Relaxed structures from a DFT study of Ga on Si's site at the 90° Shockley partial in Si (Fd-3m)

They can include metastable forms and reference structures, such as a clean host or a free molecule. Learned potentials proposed many of the starting structures, and made any amorphous part.

The defect in the dipole's cell (GaSi575, charge +1, net moment 0.3 μB), relaxed in r2SCAN:
576
Lattice="18.8433 -18.9121 -0.0004 21.0148 18.9121 -0.0003 0 0 15.3992" pbc="T T T"
Si 16.45 -12.987 0.049
Si 23.08 -12.993 0.046
Si 18.667 -12.203 0.041
Si 25.255 -12.161 0.037
Si 11.929 -9.843 0.034
Si 14.168 -9.045 0
Si 9.706 -5.785 0.048
Si 26.257 9.06 0.001
Si 28.495 9.862 0.034
Si 15.163 12.167 0.031
Si 21.752 12.212 0.039
Si 17.336 13.005 0.038
Si 23.968 12.998 0.049
Si 21.003 -16.152 0.103
Si 16.55 -15.348 0.093
Si 7.475 -6.652 0.053
Si 9.695 -3.37 0.069
Si 31.771 -2.873 0.116
Si 5.065 -2.748 0.109
Si 35.349 2.764 0.104
Si 8.647 2.894 0.129
Si 30.719 3.403 0.079
Si 4.339 3.565 0.103
Si 30.712 5.813 0.054
Si 32.947 6.671 0.052
Si 17.225 15.361 0.091
Si 23.866 15.359 0.092
Si 19.408 16.162 0.095
Si 37.915 -0.396 0.175
Si 2.474 0.402 0.192
Si 35.641 0.403 0.231
Si 4.733 -0.394 0.261
Si 9.09 0.616 0.534
Si 31.314 -0.601 0.56
Si 11.361 0.625 1.422
Si 29.05 -0.617 1.456
Si 15.749 -0.396 1.688
Si 24.669 0.408 1.71
Si 26.368 -5.929 1.844
Si 26.428 -3.591 1.81
Si 13.15 -3.472 1.823
Si 19.901 -3.541 1.827
Si 28.642 -2.904 1.792
Si 15.451 -2.741 1.817
Si 22.136 -2.736 1.818
Si 22.411 -0.386 1.76
Si 18.013 0.393 1.75
Si 18.291 2.743 1.812
Si 24.974 2.754 1.824
Si 11.777 2.907 1.782
Si 20.527 3.549 1.824
Si 27.273 3.491 1.833
Si 13.992 3.593 1.799
Si 14.054 5.931 1.84
Si 15.292 -9.835 1.93
Si 21.944 -9.846 1.918
Si 28.52 -9.801 1.864
Si 17.524 -9.054 1.918
Si 24.141 -9.041 1.907
Si 30.738 -6.792 1.861
Si 17.558 -6.69 1.875
Si 24.162 -6.697 1.867
Si 13.085 -5.852 1.879
Si 19.791 -5.901 1.867
Si 20.634 5.91 1.865
Si 27.338 5.871 1.885
Si 16.26 6.7 1.862
Si 22.867 6.7 1.875
Si 9.686 6.795 1.859
Si 16.281 9.045 1.903
Si 22.9 9.064 1.917
Si 11.905 9.804 1.864
Si 25.131 9.849 1.93
Si 18.477 9.854 1.914
Si 17.688 -16.141 2.023
Si 19.889 -15.351 2.02
Si 13.088 -13.011 1.982
Si 19.781 -12.994 1.972
Si 15.315 -12.206 1.968
Si 21.981 -12.201 1.964
Si 10.814 -9.02 1.96
Si 10.827 -6.616 1.961
Si 32.915 -5.979 1.961
Si 6.318 -5.884 1.983
Si 32.85 -3.646 2.027
Si 6.243 -3.513 2.021
Si 34.981 -2.755 2.032
Si 8.465 -2.648 2.03
Si 31.954 2.665 2.033
Si 5.437 2.767 2.038
Si 34.176 3.528 2.018
Si 7.568 3.657 2.041
Si 7.507 5.989 1.968
Si 29.593 6.641 1.966
Si 29.608 9.043 1.963
Si 18.437 12.211 1.957
Si 25.106 12.22 1.968
Si 20.637 13.003 1.968
Si 20.525 15.36 2.014
Si 22.726 16.152 2.023
Si 1.395 -0.401 2.104
Si 38.995 0.409 2.098
Si 34.607 -0.408 2.198
Si 5.804 0.42 2.208
Si 8.084 -0.313 2.393
Si 32.329 0.329 2.41
Si 12.377 -0.306 3.417
Si 28.044 0.318 3.443
Si 25.752 -0.395 3.605
Si 14.673 0.404 3.589
Si 29.649 -3.749 3.74
Si 16.553 -3.538 3.749
Si 23.203 -3.53 3.747
Si 18.814 -2.751 3.748
Si 25.424 -2.74 3.725
Si 12.026 -2.646 3.74
Si 19.085 -0.399 3.685
Si 21.339 0.41 3.69
Si 15.001 2.747 3.716
Si 28.399 2.661 3.748
Si 21.612 2.762 3.748
Si 17.224 3.535 3.74
Si 10.774 3.755 3.732
Si 18.637 -9.84 3.848
Si 25.225 -9.827 3.837
Si 27.422 -9.052 3.791
Si 20.852 -9.049 3.837
Si 14.197 -6.664 3.809
Si 20.884 -6.689 3.796
Si 27.425 -6.732 3.773
Si 29.644 -6.054 3.773
Si 16.452 -5.901 3.795
Si 23.098 -5.887 3.786
Si 23.872 3.551 3.754
Si 17.328 5.892 3.781
Si 23.972 5.914 3.798
Si 10.779 6.059 3.772
Si 12.999 6.736 3.77
Si 19.541 6.697 3.794
Si 26.225 6.682 3.813
Si 13.002 9.056 3.791
Si 19.572 9.058 3.834
Si 15.199 9.833 3.831
Si 21.787 9.85 3.846
Si 16.553 -15.346 3.941
Si 16.453 -12.985 3.898
Si 23.081 -12.993 3.895
Si 18.669 -12.201 3.89
Si 25.255 -12.161 3.886
Si 11.929 -9.843 3.884
Si 14.168 -9.045 3.85
Si 7.474 -6.649 3.903
Si 9.705 -5.784 3.898
Si 9.695 -3.369 3.918
Si 30.728 3.388 3.922
Si 30.717 5.804 3.9
Si 32.948 6.67 3.902
Si 26.255 9.062 3.853
Si 28.493 9.866 3.885
Si 15.168 12.168 3.879
Si 21.753 12.211 3.887
Si 17.341 13.002 3.89
Si 23.969 12.998 3.898
Si 17.238 15.356 3.945
Si 23.866 15.359 3.941
Si 19.416 16.162 3.949
Si 21.004 -16.152 3.952
Si 31.776 -2.886 3.97
Si 5.065 -2.748 3.958
Si 37.941 -0.392 4.037
Si 2.475 0.402 4.035
Si 35.355 2.763 3.954
Si 8.647 2.894 3.979
Si 4.34 3.566 3.952
Si 4.733 -0.393 4.106
Si 35.684 0.407 4.096
Si 31.332 -0.61 4.39
Si 9.088 0.616 4.384
Si 29.067 -0.617 5.292
Si 11.36 0.625 5.272
Si 15.749 -0.396 5.541
Si 28.648 -2.9 5.64
Si 22.422 -0.385 5.608
Si 18.013 0.394 5.606
Si 24.683 0.407 5.554
Si 11.777 2.906 5.631
Si 13.992 3.592 5.649
Si 28.52 -9.801 5.713
Si 30.739 -6.79 5.708
Si 17.559 -6.689 5.725
Si 24.165 -6.694 5.716
Si 13.085 -5.851 5.729
Si 19.792 -5.9 5.716
Si 26.37 -5.926 5.693
Si 26.434 -3.587 5.657
Si 13.15 -3.472 5.673
Si 19.902 -3.539 5.676
Si 15.451 -2.741 5.668
Si 22.138 -2.734 5.667
Si 18.29 2.744 5.664
Si 24.978 2.754 5.673
Si 20.526 3.549 5.677
Si 27.278 3.488 5.681
Si 14.054 5.931 5.69
Si 20.633 5.91 5.717
Si 27.34 5.868 5.733
Si 16.261 6.697 5.71
Si 22.866 6.7 5.728
Si 9.686 6.795 5.708
Si 16.284 9.041 5.749
Si 11.905 9.805 5.713
Si 13.09 -13.01 5.831
Si 19.784 -12.991 5.821
Si 15.317 -12.205 5.817
Si 21.983 -12.199 5.813
Si 15.293 -9.834 5.779
Si 21.946 -9.844 5.767
Si 17.525 -9.053 5.767
Si 10.814 -9.019 5.809
Si 24.143 -9.039 5.756
Si 10.827 -6.616 5.811
Si 32.919 -5.985 5.81
Si 6.317 -5.883 5.834
Si 7.506 5.989 5.818
Si 29.596 6.641 5.81
Si 29.609 9.043 5.809
Si 22.899 9.065 5.769
Si 25.13 9.849 5.782
Si 18.479 9.852 5.764
Si 18.441 12.208 5.808
Si 25.105 12.22 5.819
Si 20.64 13.001 5.818
Si 17.694 -16.138 5.872
Si 19.893 -15.348 5.869
Si 32.859 -3.652 5.879
Si 6.241 -3.512 5.872
Si 34.988 -2.757 5.88
Si 8.464 -2.648 5.88
Si 39.025 0.414 5.949
Si 31.96 2.661 5.88
Si 5.436 2.767 5.888
Si 34.18 3.53 5.867
Si 7.567 3.657 5.891
Si 20.532 15.358 5.865
Si 22.731 16.151 5.874
Si 1.413 -0.4 5.956
Si 34.623 -0.408 6.045
Si 5.799 0.419 6.059
Si 8.081 -0.312 6.242
Si 32.343 0.322 6.239
Si 12.375 -0.306 7.267
Si 28.064 0.316 7.291
Si 25.769 -0.395 7.45
Si 14.67 0.404 7.44
Si 19.095 -0.399 7.537
Si 21.355 0.408 7.543
Si 27.423 -9.051 7.64
Si 20.886 -6.688 7.645
Si 27.427 -6.731 7.621
Si 29.646 -6.053 7.622
Si 16.453 -5.9 7.645
Si 23.1 -5.886 7.635
Si 29.656 -3.747 7.588
Si 16.555 -3.537 7.599
Si 23.206 -3.528 7.595
Si 18.817 -2.75 7.598
Si 25.428 -2.738 7.573
Si 12.025 -2.646 7.59
Si 15 2.748 7.567
Si 28.407 2.662 7.596
Si 21.617 2.761 7.599
Si 17.222 3.537 7.591
Si 23.878 3.547 7.605
Si 10.773 3.754 7.582
Si 17.326 5.895 7.633
Si 23.975 5.911 7.649
Si 10.779 6.058 7.621
Si 12.998 6.736 7.619
Si 19.54 6.699 7.645
Si 13.001 9.056 7.64
Si 16.456 -12.982 7.747
Si 23.08 -12.993 7.745
Si 18.672 -12.199 7.74
Si 25.255 -12.161 7.736
Si 11.93 -9.841 7.732
Si 18.638 -9.838 7.697
Si 25.225 -9.826 7.686
Si 14.169 -9.043 7.699
Si 20.853 -9.047 7.687
Si 14.199 -6.663 7.658
Si 9.705 -5.784 7.748
Si 30.719 5.811 7.744
Si 26.229 6.678 7.663
Si 32.951 6.674 7.75
Si 19.571 9.059 7.686
Si 26.257 9.059 7.702
Si 15.202 9.823 7.677
Si 21.786 9.851 7.698
Si 28.494 9.863 7.734
Si 15.173 12.154 7.723
Si 21.753 12.212 7.74
Si 17.343 13 7.738
Si 23.968 12.999 7.749
Si 21.003 -16.152 7.803
Si 16.558 -15.342 7.789
Si 7.474 -6.651 7.753
Si 9.694 -3.369 7.768
Si 31.786 -2.888 7.816
Si 5.065 -2.748 7.81
Si 35.363 2.767 7.801
Si 8.646 2.894 7.828
Si 30.733 3.401 7.762
Si 4.339 3.566 7.803
Si 17.241 15.354 7.795
Si 23.867 15.359 7.793
Si 19.419 16.161 7.796
Si 37.96 -0.391 7.875
Si 2.475 0.402 7.894
Si 35.717 0.413 7.929
Si 4.733 -0.393 7.962
Si 31.36 -0.608 8.23
Si 9.087 0.616 8.233
Si 29.099 -0.624 9.135
Si 11.359 0.625 9.122
Si 15.748 -0.396 9.389
Si 24.714 0.402 9.41
Si 26.371 -5.927 9.541
Si 26.437 -3.588 9.503
Si 13.15 -3.472 9.523
Si 19.906 -3.538 9.526
Si 28.652 -2.903 9.49
Si 15.451 -2.741 9.517
Si 22.144 -2.735 9.518
Si 22.441 -0.387 9.463
Si 18.012 0.394 9.452
Si 18.29 2.744 9.513
Si 24.987 2.751 9.525
Si 11.776 2.907 9.482
Si 20.526 3.55 9.526
Si 27.287 3.482 9.533
Si 13.991 3.593 9.499
Si 14.053 5.932 9.54
Si 15.297 -9.828 9.629
Si 21.945 -9.844 9.617
Si 28.518 -9.803 9.563
Si 17.528 -9.049 9.617
Si 24.142 -9.04 9.606
Si 30.735 -6.79 9.56
Si 17.562 -6.686 9.575
Si 24.165 -6.695 9.565
Si 32.923 -6.003 9.648
Si 13.085 -5.851 9.578
Si 19.795 -5.898 9.566
Si 20.634 5.91 9.566
Si 27.344 5.865 9.584
Si 16.26 6.701 9.562
Si 22.866 6.7 9.577
Si 9.685 6.794 9.558
Si 16.281 9.046 9.604
Si 22.9 9.065 9.618
Si 11.902 9.806 9.562
Si 25.131 9.849 9.631
Si 18.477 9.854 9.615
Si 17.689 -16.14 9.724
Si 19.89 -15.35 9.72
Si 13.099 -12.997 9.679
Si 19.782 -12.992 9.671
Si 15.323 -12.197 9.666
Si 21.982 -12.2 9.663
Si 10.815 -9.019 9.659
Si 10.827 -6.616 9.66
Si 6.318 -5.884 9.683
Si 32.863 -3.68 9.718
Si 6.242 -3.513 9.722
Si 34.981 -2.755 9.722
Si 8.465 -2.648 9.73
Si 31.977 2.689 9.708
Si 5.436 2.766 9.739
Si 34.19 3.547 9.711
Si 7.567 3.657 9.741
Si 7.505 5.988 9.668
Si 29.599 6.639 9.66
Si 29.61 9.042 9.659
Si 18.438 12.21 9.66
Si 25.106 12.22 9.669
Si 20.637 13.003 9.67
Si 20.528 15.361 9.717
Si 22.728 16.152 9.726
Si 1.402 -0.4 9.813
Si 39.006 0.411 9.809
Si 34.648 -0.398 9.859
Si 5.801 0.42 9.911
Si 32.403 0.37 10.039
Si 8.082 -0.313 10.094
Si 12.375 -0.305 11.117
Si 28.138 0.309 11.156
Si 25.808 -0.407 11.313
Si 14.671 0.404 11.288
Si 29.642 -3.759 11.443
Si 16.555 -3.537 11.448
Si 23.211 -3.53 11.445
Si 18.817 -2.75 11.446
Si 25.437 -2.745 11.425
Si 12.025 -2.646 11.44
Si 19.092 -0.399 11.383
Si 21.35 0.408 11.385
Si 15 2.748 11.416
Si 28.426 2.663 11.448
Si 21.617 2.761 11.447
Si 17.222 3.537 11.44
Si 10.773 3.755 11.432
Si 18.637 -9.839 11.547
Si 25.221 -9.831 11.536
Si 27.417 -9.059 11.489
Si 14.17 -9.042 11.549
Si 20.853 -9.049 11.537
Si 14.199 -6.662 11.508
Si 20.886 -6.689 11.495
Si 27.417 -6.741 11.472
Si 29.632 -6.06 11.473
Si 16.454 -5.899 11.494
Si 23.102 -5.888 11.486
Si 23.879 3.548 11.452
Si 17.326 5.895 11.483
Si 23.975 5.912 11.497
Si 10.778 6.059 11.472
Si 12.998 6.737 11.469
Si 19.54 6.699 11.494
Si 26.229 6.679 11.51
Si 13 9.057 11.49
Si 19.571 9.059 11.536
Si 15.198 9.834 11.534
Si 21.786 9.851 11.547
Si 16.55 -15.346 11.641
Si 16.453 -12.984 11.598
Si 23.078 -12.995 11.595
Si 18.669 -12.201 11.59
Si 25.253 -12.164 11.586
Si 11.931 -9.839 11.583
Si 7.475 -6.652 11.603
Si 9.706 -5.785 11.598
Si 9.695 -3.37 11.618
Si 31.771 -2.92 11.625
Si 30.747 3.399 11.608
Si 30.724 5.81 11.594
Si 32.952 6.677 11.598
Si 26.257 9.06 11.551
Si 28.495 9.863 11.584
Si 15.164 12.168 11.583
Si 21.752 12.212 11.589
Si 17.337 13.005 11.59
Si 23.968 12.998 11.599
Si 17.23 15.361 11.642
Si 23.866 15.359 11.643
Si 19.411 16.164 11.649
Si 21.002 -16.153 11.653
Si 5.065 -2.748 11.66
Si 37.928 -0.391 11.741
Si 2.474 0.402 11.744
Si 35.35 2.767 11.653
Si 8.647 2.894 11.678
Si 4.338 3.564 11.653
Si 4.733 -0.394 11.812
Si 35.663 0.408 11.796
Ga 31.372 -0.601 12.002
Si 9.089 0.616 12.084
Si 11.36 0.625 12.972
Si 29.06 -0.622 13.088
Si 15.749 -0.396 13.237
Si 24.701 0.403 13.245
Si 28.643 -2.908 13.349
Si 22.431 -0.386 13.302
Si 18.012 0.394 13.3
Si 11.777 2.907 13.331
Si 13.992 3.593 13.348
Si 28.518 -9.802 13.413
Si 30.732 -6.792 13.407
Si 17.56 -6.689 13.424
Si 24.16 -6.7 13.417
Si 13.085 -5.852 13.428
Si 19.793 -5.9 13.415
Si 26.365 -5.935 13.394
Si 26.431 -3.599 13.361
Si 13.15 -3.472 13.373
Si 19.905 -3.54 13.375
Si 15.451 -2.741 13.367
Si 22.142 -2.735 13.365
Si 18.29 2.744 13.362
Si 24.986 2.751 13.37
Si 20.526 3.549 13.374
Si 27.285 3.486 13.375
Si 14.054 5.932 13.39
Si 20.634 5.91 13.415
Si 27.343 5.867 13.431
Si 16.26 6.701 13.412
Si 22.867 6.701 13.425
Si 9.685 6.794 13.408
Si 11.902 9.804 13.413
Si 13.089 -13.005 13.53
Si 19.781 -12.994 13.522
Si 15.317 -12.204 13.517
Si 21.98 -12.202 13.514
Si 15.294 -9.833 13.479
Si 21.943 -9.847 13.468
Si 17.525 -9.053 13.467
Si 10.815 -9.019 13.509
Si 24.139 -9.044 13.457
Si 10.827 -6.616 13.511
Si 32.909 -5.979 13.513
Si 6.318 -5.885 13.533
Si 7.505 5.988 13.518
Si 29.599 6.637 13.509
Si 16.281 9.046 13.453
Si 29.61 9.041 13.509
Si 22.9 9.065 13.467
Si 25.131 9.848 13.48
Si 18.476 9.855 13.464
Si 18.437 12.211 13.508
Si 25.106 12.22 13.518
Si 20.637 13.003 13.519
Si 17.687 -16.14 13.574
Si 19.888 -15.351 13.569
Si 32.833 -3.646 13.567
Si 6.243 -3.513 13.571
Si 34.965 -2.753 13.572
Si 8.465 -2.649 13.58
Si 31.95 2.695 13.591
Si 5.436 2.766 13.588
Si 34.179 3.536 13.569
Si 7.567 3.657 13.591
Si 20.525 15.36 13.565
Si 22.726 16.152 13.575
Si 1.4 -0.401 13.661
Si 34.549 -0.413 13.72
Si 39.004 0.411 13.657
Si 5.802 0.42 13.76
Si 8.083 -0.313 13.943
Si 32.256 0.378 13.995
Si 12.376 -0.306 14.966
Si 28.019 0.325 15.012
Si 14.671 0.404 15.138
Si 19.091 -0.4 15.23
Si 25.737 -0.401 15.167
Si 21.349 0.408 15.232
Si 27.422 -9.052 15.341
Si 20.882 -6.691 15.346
Si 27.425 -6.732 15.324
Si 29.645 -6.056 15.325
Si 16.453 -5.901 15.344
Si 23.096 -5.89 15.336
Si 29.649 -3.752 15.294
Si 16.555 -3.537 15.298
Si 23.201 -3.533 15.297
Si 18.817 -2.751 15.295
Si 25.422 -2.747 15.275
Si 12.026 -2.646 15.289
Si 15 2.748 15.265
Si 28.395 2.667 15.302
Si 21.616 2.761 15.295
Si 17.223 3.537 15.29
Si 23.878 3.548 15.299
Si 10.774 3.755 15.282
Si 17.326 5.894 15.332
Si 23.975 5.912 15.345
Si 10.779 6.059 15.321
Si 12.999 6.736 15.319
Si 19.54 6.699 15.343
Si 13 9.056 15.34
Si 18.635 -9.841 15.397
Si 25.224 -9.827 15.387
Si 20.85 -9.051 15.387
Si 14.198 -6.664 15.358
Si 26.228 6.679 15.36
Si 19.571 9.059 15.384
Si 15.198 9.832 15.382
Si 21.786 9.851 15.396
